Relaxed structures from a DFT study of an O vacancy near the interface of amorphous ZrO2 on amorphous Al2O3

They can include metastable forms and reference structures, such as a clean host or a free molecule. Learned potentials proposed many of the starting structures, and made any amorphous part.

A periodic cell (Al52O157Zr40, charge +2), relaxed in r2SCAN:
249
Lattice="11 0 0 0 11 0 0 0 23.5601" pbc="T T T"
O 0.68 4.499 0.142
Al 3.287 7.12 0.087
Zr 10.998 6.548 0.163
Zr 4.598 2.23 0.417
Zr 1.087 9.456 0.366
O 9.586 3.082 0.524
O 7.024 7.223 0.532
O 2.296 0.131 0.582
O 3.718 5.395 0.565
Zr 8.104 1.775 0.81
O 10.046 8.272 1.04
Zr 7.998 8.889 1.055
Zr 4.453 9.97 1.07
O 1.587 7.556 1.339
O 8.562 10.914 1.43
O 4.338 7.756 1.451
O 7.432 4.965 1.579
O 0.832 1.917 1.667
O 6.282 9.792 1.783
Zr 5.36 5.765 1.865
O 4.315 1.043 1.998
O 4.992 3.64 2.012
Zr 0 3.776 2.142
O 10.199 5.838 2.117
O 0.718 9.843 2.376
O 6.962 1.59 2.607
Zr 2.072 0.574 2.764
O 3.312 9.833 2.78
Zr 10.661 8.069 3.018
O 1.633 4.279 3.059
O 8.496 8.921 3.118
Zr 2.992 7.892 3.307
Zr 8.327 5.34 3.356
O 3.957 6.111 3.394
O 6.664 6.679 3.387
Zr 7.454 10.759 3.442
Zr 5.199 2.339 3.576
O 9.514 3.59 3.577
O 1.251 7.074 3.96
O 3.334 1.53 4.148
O 9.094 0.73 4.203
O 6.98 3.909 4.202
O 9.419 6.962 4.389
O 0.998 0.755 4.484
O 6.058 9.559 4.471
Zr 2.697 4.914 4.576
O 4.44 3.854 4.702
Zr 7.481 7.928 4.87
O 10.923 8.982 4.934
Zr 8.389 2.5 5.022
O 6.515 1.447 5.204
O 3.473 8.266 5.311
Zr 10.437 10.831 5.512
O 1.828 3.373 5.684
O 7.563 5.981 5.713
O 8.492 9.674 5.66
Zr 5.906 4.699 5.937
Zr 2.382 1.4 5.978
Zr 10.951 7.153 5.998
O 1.632 5.882 6.122
Zr 4.843 9.478 6.162
O 10.066 1.974 6.287
O 10.224 5.19 6.31
O 4.197 0.438 6.409
O 4.217 5.824 6.427
O 7.72 3.487 6.714
O 6.542 8.316 6.681
O 1.379 10.831 6.78
O 4.931 3.255 7.193
Zr 0.757 4.147 7.224
Zr 2.962 6.965 7.442
O 1.136 8.11 7.388
Zr 5.87 1.448 7.454
Zr 8.522 5.29 7.539
Zr 7.911 9.654 7.598
O 10.016 10.445 7.576
O 7.877 0.793 7.708
O 9.399 7.38 7.666
O 1.552 2.306 7.96
O 6.453 5.38 7.976
O 3.796 8.761 7.976
O 5.911 10.36 7.97
Zr 9.659 1.596 8.262
O 10.035 3.76 8.445
Zr 0.847 9.875 8.441
O 1.49 5.626 8.552
Zr 5.147 4.283 8.972
O 4.241 1.11 9.085
O 6.319 2.565 9.232
O 3.941 6.224 9.409
O 8.577 9.318 9.549
Zr 4.399 10.05 9.519
O 0.049 0.669 9.575
O 3.244 3.685 9.622
O 8.648 5.656 9.577
O 2.318 10.585 9.705
Zr 2.25 1.746 9.817
Zr 9.594 7.446 9.914
O 9.023 2.155 10.134
O 0.444 8.493 10.118
O 5.891 8.514 10.178
Zr 2.151 5.197 10.368
O 0.95 3.592 10.629
Zr 9.593 4.067 10.619
O 5.778 10.903 10.905
Zr 5.549 1.895 10.996
O 5.474 4.18 11.053
O 10.74 5.975 11.088
Zr 4.71 7.173 11.06
O 3.48 8.806 11.119
Zr 7.391 9.643 11.215
Zr 10.191 0.917 11.488
O 3.64 1.775 11.499
O 8.58 7.846 11.613
O 1.272 1.396 11.837
Zr 1.499 8.991 11.834
O 8.23 0.381 11.933
O 3.074 6.162 12.003
O 8.223 4.412 12.075
O 6.287 6.53 12.211
O 10.214 2.813 12.278
Al 6.528 4.753 12.29
O 10.903 10.105 12.336
Al 0.93 3.176 12.405
O 6.421 2.162 12.856
Al 10.784 6.218 12.869
Al 2.738 1.254 12.958
Al 7.645 7.331 13.129
O 1.053 7.476 13.094
O 0.786 4.799 13.216
O 7.052 9.083 13.157
O 2.103 10.453 13.42
Al 8.078 1.388 13.493
O 2.24 2.899 13.601
O 9.136 6.239 13.663
O 4.232 0.629 13.801
O 9.812 0.801 13.832
Al 2.743 6.588 13.778
O 3.548 8.207 14.044
O 6.624 4.619 14.05
Al 0.276 10.723 14.112
Al 8.399 4.566 14.205
Al 5.592 1.573 14.342
O 8.618 2.837 14.453
O 4.384 5.875 14.509
Al 3.6 10.019 14.46
O 6.993 0.498 14.658
Al 6.856 9.729 14.808
Al 1.529 4.095 14.88
O 6.799 7.29 14.879
O 0.834 1.205 15.104
Al 10.193 2.147 15.105
Al 4.924 7.546 15.117
Al 5.37 4.634 15.28
O 1.981 5.839 15.257
O 5.186 9.47 15.362
O 10.78 9.649 15.404
O 5.175 2.835 15.522
O 10.804 3.86 15.47
O 8.19 9.198 15.831
O 8.408 5.213 15.978
O 3.045 10.791 15.963
Al 8.169 7.338 16.11
O 2.36 3.188 16.203
Al 2.162 1.335 16.259
O 9.946 7.097 16.379
O 9.586 1.225 16.491
Al 10.211 5.203 16.625
Al 9.28 10.425 16.569
Al 0.031 8.464 16.697
O 4.312 7.33 16.774
O 5.803 4.892 17.037
Al 2.243 6.261 17.004
Al 4.288 10.34 17.23
Al 5.458 2.43 17.304
O 1.608 7.932 17.343
O 5.261 0.755 17.426
O 7.205 2.856 17.504
Al 7.597 4.659 17.5
O 0.688 5.517 17.54
Al 8.455 1.659 17.747
O 7.313 7.155 17.67
O 10.316 9.7 17.824
O 7.977 10.975 17.812
O 2.446 1.533 17.962
Al 2.502 3.384 17.993
Al 5.565 7.617 17.971
O 9.546 4.374 18.113
O 3.156 5.185 18.092
O 5.496 9.346 18.172
O 2.929 10.075 18.421
O 4.367 3.163 18.583
Al 4.867 4.976 18.64
Al 2.089 8.654 18.899
Al 6.85 10.222 18.898
O 1.118 3.546 19.14
Al 0.101 5.048 19.222
O 7.555 5.103 19.241
O 9.066 2.053 19.32
O 5.272 6.59 19.349
Al 10.645 10.377 19.433
Al 2.621 0.504 19.484
Al 7.956 6.942 19.456
O 9.69 6.837 19.658
O 7.61 8.824 19.694
O 0.797 0.637 19.76
Al 8.761 3.831 19.776
O 0.631 8.981 19.85
O 1.075 6.229 20.19
O 3.005 7.911 20.179
O 6.639 0.412 20.274
Al 0.93 2.317 20.4
O 2.688 2.005 20.491
O 5.289 4.431 20.456
Al 3.922 3.212 20.599
Al 10.955 7.543 20.606
O 9.388 10.774 20.574
Al 8.203 1.268 20.717
O 10.208 4.219 20.739
O 3.686 10.628 20.787
Al 2.643 6.305 21.022
O 7.785 3.035 21.065
Al 5.665 6.075 21.181
O 7.224 6.937 21.19
O 2.931 4.525 21.364
Al 7.197 8.68 21.403
Al 3.915 8.869 21.399
Al 5.224 0.27 21.455
O 5.009 2.216 21.616
O 5.614 9.353 21.701
Al 6.327 3.454 21.854
O 4.281 6.948 21.952
O 0.39 2.4 22.11
O 0.029 8.063 22.31
Al 9.476 10.61 22.323
O 8.406 0.992 22.494
Al 10.292 3.841 22.549
O 6.313 5.06 22.61
O 8.349 9.272 22.6
O 1.919 6.356 22.694
O 9.368 5.496 22.942
Al 2.449 4.537 23.132
O 3.074 8.908 23.07
O 0.016 10.947 23.073
O 5.07 0.329 23.241
O 2.715 2.763 23.45
Al 1.228 1.514 23.487
O 6.543 2.692 23.517
Al 7.697 5.701 23.498

A periodic cell (Al52O157Zr40, charge +1, net moment 1 μB), relaxed in r2SCAN:
249
Lattice="11 0 0 0 11 0 0 0 23.5601" pbc="T T T"
O 0.684 4.493 0.136
Al 3.266 7.118 0.102
Zr 0 6.543 0.158
Zr 4.601 2.222 0.422
Zr 1.09 9.451 0.371
O 9.587 3.076 0.522
O 7.047 7.231 0.511
O 2.297 0.125 0.581
O 3.712 5.389 0.561
Zr 8.107 1.765 0.821
O 10.058 8.271 1.034
Zr 8.002 8.898 1.059
Zr 4.458 9.961 1.078
O 1.616 7.544 1.303
O 8.584 10.911 1.419
O 4.345 7.744 1.453
O 7.423 4.96 1.575
O 0.836 1.916 1.665
O 6.288 9.796 1.782
Zr 5.348 5.749 1.872
O 4.306 1.031 1.996
O 4.985 3.623 2.012
Zr 0 3.776 2.144
O 10.205 5.837 2.104
O 0.721 9.828 2.372
O 6.946 1.563 2.595
Zr 2.073 0.568 2.771
O 3.309 9.82 2.778
Zr 10.649 8.061 3.022
O 1.631 4.271 3.063
O 8.491 8.916 3.113
Zr 2.997 7.878 3.318
Zr 8.309 5.331 3.362
O 3.952 6.089 3.397
O 6.652 6.681 3.37
Zr 7.461 10.752 3.484
Zr 5.193 2.309 3.584
O 9.511 3.591 3.571
O 1.248 7.079 3.929
O 9.102 0.75 4.188
O 3.332 1.501 4.158
O 6.976 3.897 4.193
O 9.398 6.941 4.369
O 0.99 0.736 4.477
O 6.03 9.54 4.462
Zr 2.701 4.883 4.592
O 4.445 3.829 4.702
Zr 7.465 7.921 4.869
O 10.885 8.96 4.933
Zr 8.395 2.503 5.031
O 6.517 1.423 5.182
O 3.463 8.244 5.318
Zr 10.433 10.819 5.522
O 8.441 9.718 5.612
O 1.827 3.339 5.68
O 7.532 5.974 5.691
Zr 5.901 4.682 5.942
Zr 2.35 1.353 6.006
Zr 10.912 7.126 5.999
O 1.612 5.857 6.101
Zr 4.832 9.464 6.173
O 10.062 1.992 6.289
O 10.203 5.144 6.281
O 4.178 0.419 6.412
O 4.194 5.797 6.42
O 7.689 3.489 6.706
O 6.534 8.312 6.675
O 1.311 10.819 6.792
O 4.906 3.246 7.199
Zr 0.739 4.12 7.207
Zr 2.938 6.954 7.433
O 1.118 8.072 7.376
Zr 5.846 1.446 7.467
Zr 8.518 5.307 7.541
O 9.375 7.357 7.535
Zr 7.897 9.682 7.581
O 9.961 10.468 7.555
O 7.85 0.819 7.705
O 1.547 2.288 7.965
O 6.442 5.375 7.983
O 3.788 8.745 7.981
O 5.897 10.358 7.96
Zr 9.654 1.581 8.266
O 10.031 3.747 8.438
O 1.472 5.602 8.531
Zr 0.773 9.791 8.499
Zr 5.114 4.285 8.973
O 4.23 1.104 9.077
O 6.301 2.569 9.232
O 3.917 6.227 9.399
O 8.536 9.341 9.516
Zr 4.382 10.04 9.529
O 0.033 0.636 9.583
O 3.226 3.694 9.645
O 8.719 5.692 9.55
Zr 2.252 1.719 9.817
O 2.322 10.568 9.773
Zr 9.71 7.524 9.861
O 9.036 2.161 10.136
O 0.648 8.351 10.203
O 5.901 8.505 10.161
Zr 2.11 5.226 10.37
O 0.94 3.588 10.625
Zr 9.622 4.089 10.598
O 5.788 10.909 10.886
Zr 5.561 1.893 10.997
O 5.487 4.206 11.047
Zr 4.739 7.156 11.044
O 10.802 5.946 11.085
O 3.559 8.814 11.167
Zr 7.404 9.638 11.193
Zr 10.207 0.916 11.489
O 3.657 1.777 11.502
O 8.659 7.907 11.605
O 1.288 1.404 11.841
O 8.248 0.376 11.933
Zr 1.58 8.984 11.867
O 3.084 6.179 12.002
O 8.25 4.421 12.077
O 6.336 6.543 12.192
O 10.223 2.811 12.286
Al 6.555 4.768 12.275
O 10.954 10.109 12.328
Al 0.94 3.175 12.402
O 6.446 2.165 12.85
Al 10.816 6.224 12.856
Al 2.758 1.258 12.959
Al 7.702 7.352 13.091
O 1.079 7.472 13.139
O 7.063 9.084 13.147
O 0.807 4.796 13.225
Al 8.1 1.387 13.484
O 2.131 10.484 13.452
O 2.253 2.897 13.606
O 9.164 6.246 13.653
O 4.262 0.636 13.8
O 9.827 0.794 13.839
Al 2.749 6.597 13.778
O 6.64 4.621 14.037
O 3.555 8.22 14.058
Al 0.299 10.725 14.105
Al 8.419 4.567 14.174
Al 5.62 1.579 14.335
O 8.632 2.838 14.453
O 4.404 5.883 14.499
Al 3.627 10.033 14.468
O 7.015 0.499 14.656
Al 6.877 9.726 14.794
Al 1.546 4.094 14.876
O 6.819 7.297 14.87
O 0.843 1.208 15.116
Al 10.207 2.147 15.102
Al 4.945 7.552 15.108
Al 5.39 4.641 15.267
O 2.008 5.831 15.264
O 5.21 9.478 15.366
O 10.8 9.655 15.405
O 5.196 2.838 15.517
O 10.823 3.857 15.473
O 8.211 9.2 15.825
O 8.424 5.213 15.965
O 3.075 10.806 15.971
Al 8.184 7.337 16.096
O 2.379 3.19 16.205
Al 2.176 1.34 16.259
O 9.961 7.097 16.375
O 9.598 1.228 16.492
Al 10.225 5.202 16.615
Al 9.299 10.427 16.561
Al 0.046 8.464 16.69
O 4.334 7.332 16.767
O 5.817 4.892 17.029
Al 2.254 6.258 17.004
Al 4.311 10.345 17.234
Al 5.473 2.435 17.299
O 1.622 7.93 17.341
O 5.281 0.76 17.444
O 7.219 2.857 17.5
Al 7.613 4.659 17.487
O 0.698 5.516 17.537
Al 8.466 1.656 17.745
O 7.331 7.157 17.662
O 10.33 9.7 17.822
O 7.994 10.972 17.812
O 2.458 1.534 17.964
Al 2.515 3.385 17.993
Al 5.584 7.618 17.963
O 9.556 4.373 18.106
O 3.168 5.189 18.096
O 5.513 9.346 18.175
O 2.944 10.074 18.418
O 4.38 3.166 18.578
Al 4.883 4.978 18.636
Al 2.102 8.654 18.895
Al 6.867 10.221 18.9
O 1.127 3.545 19.138
Al 0.109 5.047 19.217
O 7.564 5.101 19.23
O 9.075 2.053 19.318
O 5.288 6.592 19.342
Al 7.967 6.941 19.449
Al 10.654 10.376 19.432
Al 2.634 0.502 19.483
O 9.702 6.83 19.651
O 7.629 8.823 19.693
O 0.808 0.635 19.758
Al 8.769 3.831 19.771
O 0.642 8.979 19.846
O 1.089 6.228 20.178
O 3.016 7.909 20.174
O 6.651 0.41 20.274
Al 0.941 2.315 20.399
O 2.699 2.004 20.488
O 5.299 4.431 20.451
Al 3.935 3.209 20.595
Al 10.967 7.539 20.6
O 9.4 10.777 20.573
Al 8.212 1.27 20.717
O 10.216 4.217 20.735
O 3.695 10.624 20.785
Al 2.655 6.301 21.017
O 7.791 3.037 21.059
Al 5.673 6.073 21.18
O 7.234 6.932 21.179
O 2.939 4.519 21.356
Al 7.21 8.674 21.403
Al 3.925 8.861 21.401
Al 5.234 0.264 21.456
O 5.021 2.212 21.609
O 5.625 9.347 21.69
Al 6.336 3.449 21.859
O 4.286 6.941 21.947
O 0.396 2.396 22.106
O 0.029 8.055 22.301
Al 9.48 10.614 22.326
O 8.412 0.996 22.492
Al 10.294 3.836 22.55
O 6.321 5.058 22.606
O 8.357 9.275 22.596
O 1.919 6.345 22.678
O 9.37 5.486 22.936
Al 2.451 4.53 23.123
O 3.084 8.904 23.066
O 0.025 10.945 23.066
O 5.072 0.321 23.239
O 2.721 2.756 23.442
Al 1.231 1.508 23.489
O 6.546 2.685 23.515
Al 7.702 5.698 23.502

A periodic cell (Al52O157Zr40, charge +2), relaxed in HSE06:
249
Lattice="11 0 0 0 11 0 0 0 23.5601" pbc="T T T"
O 0.714 4.508 0.13
Zr 0.006 6.527 0.207
Zr 1.13 9.475 0.292
Zr 4.621 2.231 0.441
O 2.324 0.139 0.522
O 9.611 3.058 0.53
O 3.866 5.372 0.52
O 6.932 7.175 0.518
Zr 8.099 1.783 0.781
O 9.815 8.088 1.046
Zr 7.907 8.842 1.027
Zr 4.407 10.004 1.063
O 1.311 7.668 1.446
O 8.479 10.903 1.376
O 4.293 7.739 1.479
O 0.867 1.914 1.645
O 7.441 4.954 1.578
O 6.21 9.761 1.785
Zr 5.413 5.733 1.922
O 4.303 1.022 2.004
O 5.003 3.619 2.056
O 10.196 5.687 2.087
Zr 10.996 3.757 2.157
O 0.573 9.984 2.226
O 6.947 1.612 2.575
O 3.183 9.805 2.716
Zr 2.028 0.585 2.758
Zr 10.67 8.225 2.914
O 1.654 4.264 3.039
O 8.473 8.98 3.097
Zr 8.386 5.35 3.339
Zr 3.027 7.867 3.314
Zr 7.432 10.774 3.348
O 3.969 6.079 3.405
O 6.726 6.683 3.372
Zr 5.198 2.314 3.612
O 9.542 3.572 3.617
O 1.239 7.117 3.932
O 3.305 1.552 4.14
O 7.035 3.953 4.212
O 9.009 0.679 4.273
O 9.487 6.995 4.308
O 0.986 0.737 4.481
Zr 2.755 4.802 4.546
O 6.134 9.638 4.5
O 4.499 3.834 4.748
O 0.005 9.069 4.818
Zr 7.543 7.958 4.866
Zr 8.38 2.507 5.047
O 6.477 1.55 5.226
O 3.534 8.292 5.236
Zr 10.407 10.829 5.548
O 1.781 3.352 5.671
O 7.622 6.036 5.727
Zr 0.175 7.182 5.747
O 8.625 9.511 5.764
Zr 2.361 1.384 5.977
Zr 5.993 4.703 5.963
O 1.768 5.862 6.048
Zr 4.881 9.474 6.169
O 10.065 1.94 6.292
O 4.196 0.426 6.403
O 10.323 5.441 6.471
O 4.321 5.843 6.48
O 6.53 8.318 6.639
O 7.838 3.579 6.698
O 1.353 10.84 6.788
O 5.03 3.26 7.21
Zr 0.793 4.173 7.242
O 1.108 8.073 7.332
Zr 3.019 6.918 7.447
Zr 5.858 1.396 7.485
Zr 8.556 5.389 7.575
O 10.018 10.447 7.614
O 7.863 0.773 7.67
Zr 7.952 9.525 7.669
O 1.651 2.342 7.948
O 9.037 7.556 7.942
O 6.507 5.369 7.993
O 3.792 8.734 7.952
O 5.911 10.312 7.987
Zr 9.621 1.587 8.258
O 10.101 3.755 8.426
Zr 0.828 9.848 8.433
O 1.628 5.586 8.527
Zr 5.218 4.262 8.979
O 4.231 1.065 9.08
O 6.311 2.507 9.249
O 4.013 6.198 9.436
Zr 4.398 10.024 9.512
O 0.072 0.707 9.552
O 8.682 5.622 9.61
O 3.326 3.644 9.655
O 8.589 9.477 9.673
O 2.307 10.557 9.681
Zr 2.259 1.711 9.802
Zr 9.532 7.491 9.981
O 9.042 2.176 10.122
O 0.405 8.518 10.112
O 5.886 8.522 10.201
Zr 2.259 5.148 10.363
O 0.992 3.617 10.633
Zr 9.631 4.081 10.619
O 5.741 10.902 10.918
Zr 5.528 1.889 11.014
O 5.538 4.148 11.051
O 10.708 6.001 11.103
Zr 4.723 7.181 11.078
O 3.452 8.772 11.099
Zr 7.361 9.69 11.261
Zr 10.189 0.923 11.47
O 3.623 1.744 11.492
O 8.509 7.873 11.64
O 1.265 1.391 11.826
Zr 1.481 9 11.814
O 8.226 0.42 11.948
O 3.109 6.122 12.007
O 8.266 4.425 12.105
O 6.277 6.52 12.226
O 10.229 2.806 12.252
Al 6.565 4.746 12.293
O 10.903 10.116 12.335
Al 0.936 3.175 12.397
O 6.408 2.163 12.861
Al 10.79 6.221 12.871
Al 2.723 1.246 12.957
O 1.078 7.476 13.063
O 0.774 4.794 13.227
Al 7.619 7.343 13.153
O 7.023 9.096 13.192
O 2.105 10.443 13.414
Al 8.08 1.403 13.501
O 2.236 2.899 13.593
O 9.14 6.271 13.682
O 4.22 0.638 13.812
O 9.817 0.812 13.83
Al 2.758 6.585 13.774
O 3.566 8.205 14.045
O 6.639 4.62 14.054
Al 0.27 10.729 14.106
Al 8.417 4.58 14.193
Al 5.587 1.577 14.344
O 8.633 2.85 14.448
O 4.389 5.872 14.522
Al 3.599 10.022 14.464
O 6.99 0.512 14.668
Al 6.85 9.745 14.833
Al 1.522 4.096 14.875
O 6.796 7.291 14.895
O 0.84 1.207 15.093
Al 10.2 2.152 15.098
Al 4.926 7.545 15.123
Al 5.386 4.635 15.281
O 1.979 5.843 15.253
O 5.179 9.483 15.381
O 10.779 9.661 15.41
O 5.187 2.834 15.532
O 10.808 3.864 15.484
O 8.191 9.202 15.839
O 8.419 5.22 15.984
O 3.048 10.798 15.969
Al 8.182 7.336 16.103
O 2.356 3.188 16.196
Al 2.161 1.341 16.251
O 9.952 7.107 16.387
O 9.595 1.232 16.484
Al 10.212 5.207 16.635
Al 9.289 10.433 16.567
Al 0.03 8.476 16.703
O 4.323 7.331 16.775
O 5.811 4.897 17.034
Al 2.229 6.264 17
Al 4.29 10.34 17.23
Al 5.467 2.426 17.31
O 1.607 7.94 17.352
O 5.27 0.749 17.462
O 7.211 2.868 17.523
Al 7.598 4.678 17.51
O 0.677 5.54 17.562
Al 8.469 1.673 17.738
O 7.331 7.145 17.667
O 10.326 9.717 17.828
O 7.981 10.995 17.796
O 2.428 1.537 17.954
Al 2.499 3.385 17.985
Al 5.584 7.612 17.957
O 9.546 4.381 18.121
O 3.143 5.189 18.076
O 5.494 9.339 18.167
O 2.931 10.079 18.43
O 4.353 3.167 18.553
Al 4.846 4.974 18.612
Al 2.082 8.664 18.907
Al 6.838 10.248 18.866
O 1.121 3.566 19.141
Al 0.099 5.066 19.245
O 9.097 2.041 19.309
O 7.572 5.118 19.257
O 5.272 6.58 19.323
Al 7.992 6.96 19.439
Al 10.644 10.384 19.442
Al 2.614 0.521 19.475
O 7.631 8.854 19.647
O 9.721 6.835 19.676
O 0.796 0.645 19.768
Al 8.768 3.821 19.768
O 0.625 8.983 19.865
O 2.989 7.921 20.201
O 6.642 0.416 20.264
O 1.07 6.22 20.267
Al 0.922 2.333 20.393
O 5.274 4.422 20.421
O 2.683 2.024 20.477
Al 3.908 3.23 20.61
Al 10.965 7.552 20.647
O 9.387 10.764 20.587
Al 8.213 1.258 20.694
O 10.212 4.19 20.745
O 3.682 10.654 20.785
O 7.767 3.005 21.015
Al 5.731 6.058 21.107
Al 2.651 6.317 21.056
O 7.243 6.983 21.144
Al 7.201 8.719 21.346
Al 5.227 0.29 21.45
O 2.936 4.547 21.391
Al 3.931 8.908 21.361
O 4.998 2.225 21.619
O 5.62 9.38 21.655
Al 6.332 3.44 21.823
O 4.356 6.945 21.894
O 0.419 2.403 22.115
Al 9.453 10.611 22.34
O 0.068 8.065 22.358
O 8.411 1.012 22.48
O 6.4 5.052 22.514
Al 10.319 3.843 22.561
O 8.309 9.28 22.599
O 2.015 6.404 22.793
O 9.384 5.485 22.947
O 0.015 10.922 23.048
O 3.146 8.892 23.067
O 5.077 0.338 23.242
Al 2.496 4.556 23.162
Al 1.27 1.539 23.475
O 6.543 2.705 23.503
O 2.759 2.783 23.467
Al 7.709 5.686 23.497
Al 3.533 7.087 23.533

A periodic cell (Al52O157Zr40, charge +1, net moment 1 μB), relaxed in HSE06:
249
Lattice="11 0 0 0 11 0 0 0 23.5601" pbc="T T T"
Al 3.268 7.13 0.1
O 0.688 4.505 0.162
Zr 0.002 6.55 0.174
Zr 4.604 2.226 0.426
Zr 1.085 9.462 0.394
O 9.592 3.073 0.533
O 7.09 7.254 0.497
O 2.278 0.141 0.593
O 3.718 5.405 0.567
Zr 8.104 1.781 0.812
O 10.067 8.271 1.061
Zr 8.021 8.903 1.056
Zr 4.457 9.973 1.066
O 1.621 7.558 1.289
O 8.552 10.93 1.42
O 4.348 7.75 1.453
O 7.402 4.987 1.595
O 0.847 1.94 1.685
O 6.287 9.793 1.76
Zr 5.322 5.754 1.901
O 4.321 1.046 1.997
O 4.977 3.639 2.014
O 10.2 5.838 2.117
Zr 10.993 3.8 2.167
O 0.721 9.828 2.383
O 6.946 1.6 2.592
O 3.294 9.838 2.724
Zr 2.064 0.574 2.767
O 1.585 4.294 3.128
Zr 10.639 8.064 3.056
O 8.48 8.934 3.116
Zr 2.98 7.9 3.279
Zr 8.29 5.34 3.377
O 3.923 6.103 3.391
O 6.65 6.684 3.39
Zr 7.42 10.767 3.423
Zr 5.183 2.35 3.59
O 9.481 3.593 3.569
O 1.242 7.102 3.922
O 3.313 1.536 4.139
O 9.052 0.708 4.202
O 6.96 3.921 4.209
O 9.395 6.954 4.388
O 0.981 0.735 4.476
O 6.074 9.579 4.48
Zr 2.693 4.926 4.619
O 4.437 3.871 4.706
Zr 7.471 7.941 4.87
Zr 8.353 2.489 5.008
O 10.896 8.962 4.96
O 6.487 1.456 5.167
O 3.493 8.342 5.19
Zr 10.401 10.825 5.517
O 1.855 3.373 5.712
O 7.541 5.986 5.715
O 8.493 9.644 5.675
Zr 2.347 1.379 5.967
Zr 5.886 4.709 5.971
Zr 10.931 7.155 6.05
O 1.623 5.912 6.125
Zr 4.812 9.449 6.163
O 10.006 1.914 6.277
O 10.239 5.194 6.333
O 4.155 0.412 6.389
O 4.19 5.837 6.462
O 7.74 3.496 6.682
O 6.527 8.322 6.664
O 1.318 10.826 6.762
O 4.938 3.247 7.192
Zr 0.77 4.129 7.252
O 1.125 8.085 7.443
Zr 5.797 1.421 7.482
Zr 8.522 5.267 7.527
Zr 2.905 6.88 7.573
Zr 7.865 9.677 7.588
O 9.967 10.448 7.574
O 7.816 0.793 7.71
O 9.413 7.341 7.666
O 1.546 2.265 7.942
O 6.453 5.324 7.976
O 3.787 8.713 7.973
O 5.866 10.341 7.958
Zr 9.607 1.586 8.259
O 10.021 3.722 8.418
Zr 0.803 9.892 8.441
O 1.592 5.469 8.527
O 4.189 1.066 9.043
Zr 5.116 4.256 8.998
O 6.262 2.514 9.228
O 4.018 6.169 9.463
O 8.491 9.277 9.512
Zr 4.369 10.025 9.513
O 10.986 0.653 9.558
O 8.668 5.621 9.56
O 3.255 3.644 9.651
O 2.279 10.554 9.702
Zr 2.276 1.786 9.797
Zr 9.555 7.442 9.903
O 9.012 2.167 10.135
O 0.309 8.586 10.096
O 5.865 8.525 10.195
Zr 2.147 5.261 10.51
O 0.849 3.632 10.596
Zr 9.634 4.056 10.6
O 5.793 10.911 10.846
Zr 5.555 1.888 11.019
O 5.542 4.129 11.054
O 10.721 6.027 11.076
Zr 4.697 7.183 11.078
O 3.492 8.832 11.15
Zr 7.367 9.638 11.203
Zr 10.196 0.911 11.476
O 3.662 1.712 11.494
O 8.556 7.86 11.6
Zr 1.484 8.989 11.742
O 1.287 1.415 11.776
O 8.247 0.358 11.923
O 8.278 4.435 12.108
O 3.187 6.123 12.105
O 6.293 6.531 12.199
O 10.21 2.781 12.28
Al 6.573 4.764 12.272
O 10.927 10.124 12.335
Al 0.921 3.173 12.359
Al 10.797 6.245 12.85
Al 2.731 1.239 12.94
O 6.438 2.136 12.859
O 1.091 7.487 13.044
Al 7.645 7.34 13.121
O 7.036 9.087 13.15
O 0.795 4.809 13.166
O 2.116 10.456 13.4
Al 8.091 1.373 13.485
O 2.211 2.884 13.577
O 9.155 6.275 13.67
O 4.227 0.65 13.825
O 9.813 0.785 13.84
Al 2.779 6.611 13.809
O 6.644 4.634 14.034
O 3.564 8.221 14.096
Al 0.29 10.713 14.1
Al 8.426 4.565 14.16
Al 5.607 1.57 14.351
O 8.623 2.832 14.445
Al 3.596 10.032 14.46
O 4.407 5.9 14.579
O 7.005 0.49 14.656
Al 1.527 4.085 14.849
Al 6.866 9.721 14.807
O 6.811 7.319 14.887
O 0.835 1.198 15.101
Al 10.196 2.14 15.087
O 1.975 5.833 15.245
Al 4.938 7.569 15.156
Al 5.411 4.65 15.28
O 10.805 3.866 15.44
O 5.198 9.498 15.386
O 10.794 9.651 15.408
O 5.204 2.855 15.513
O 8.208 9.206 15.832
O 8.418 5.215 15.97
O 3.041 10.785 15.967
Al 8.184 7.343 16.109
Al 2.166 1.332 16.248
O 2.354 3.184 16.188
O 9.955 7.101 16.389
O 9.592 1.234 16.491
Al 10.209 5.196 16.613
Al 9.297 10.435 16.562
Al 0.035 8.47 16.702
O 4.346 7.372 16.81
O 5.827 4.895 17.041
Al 2.216 6.244 16.997
Al 4.315 10.337 17.211
Al 5.467 2.447 17.293
O 1.607 7.921 17.348
O 5.251 0.776 17.393
O 7.214 2.859 17.509
Al 7.616 4.658 17.5
O 0.679 5.502 17.536
Al 8.464 1.664 17.747
O 7.336 7.168 17.679
O 10.333 9.717 17.824
O 7.994 10.981 17.818
O 2.442 1.536 17.951
Al 2.506 3.381 17.98
Al 5.596 7.641 17.995
O 9.548 4.367 18.105
O 3.159 5.186 18.064
O 5.526 9.372 18.19
O 2.948 10.071 18.414
O 4.37 3.177 18.569
Al 4.868 4.989 18.624
Al 2.103 8.654 18.896
Al 6.887 10.222 18.917
O 1.129 3.55 19.143
Al 0.105 5.048 19.226
O 7.574 5.107 19.24
O 9.07 2.057 19.32
O 5.278 6.592 19.349
Al 10.66 10.383 19.438
Al 2.637 0.505 19.47
Al 7.979 6.939 19.461
O 9.712 6.819 19.667
O 7.643 8.826 19.707
O 0.816 0.639 19.768
Al 8.769 3.831 19.777
O 0.636 8.976 19.845
O 1.097 6.229 20.179
O 3.006 7.92 20.189
O 6.654 0.414 20.282
Al 0.955 2.321 20.405
O 5.294 4.437 20.447
O 2.709 2.009 20.473
Al 3.934 3.221 20.595
Al 10.976 7.536 20.611
O 9.406 10.79 20.577
Al 8.212 1.277 20.719
O 10.217 4.211 20.745
O 3.698 10.63 20.778
Al 2.657 6.308 21.029
O 7.785 3.038 21.057
Al 5.673 6.076 21.177
O 7.227 6.943 21.175
O 2.942 4.526 21.367
Al 7.209 8.679 21.414
Al 3.922 8.874 21.404
Al 5.229 0.271 21.454
O 5.017 2.225 21.615
O 5.624 9.357 21.692
Al 6.334 3.456 21.857
O 4.284 6.948 21.948
O 0.414 2.407 22.118
O 0.025 8.04 22.315
Al 9.481 10.628 22.327
O 8.42 1.012 22.494
Al 10.303 3.842 22.567
O 6.337 5.064 22.597
O 8.357 9.293 22.601
O 1.917 6.346 22.687
O 9.378 5.485 22.959
Al 2.456 4.542 23.134
O 3.087 8.921 23.074
O 0.017 10.938 23.084
O 5.048 0.333 23.234
Al 1.234 1.532 23.51
O 6.541 2.688 23.517
O 2.734 2.771 23.457
Al 7.705 5.701 23.517
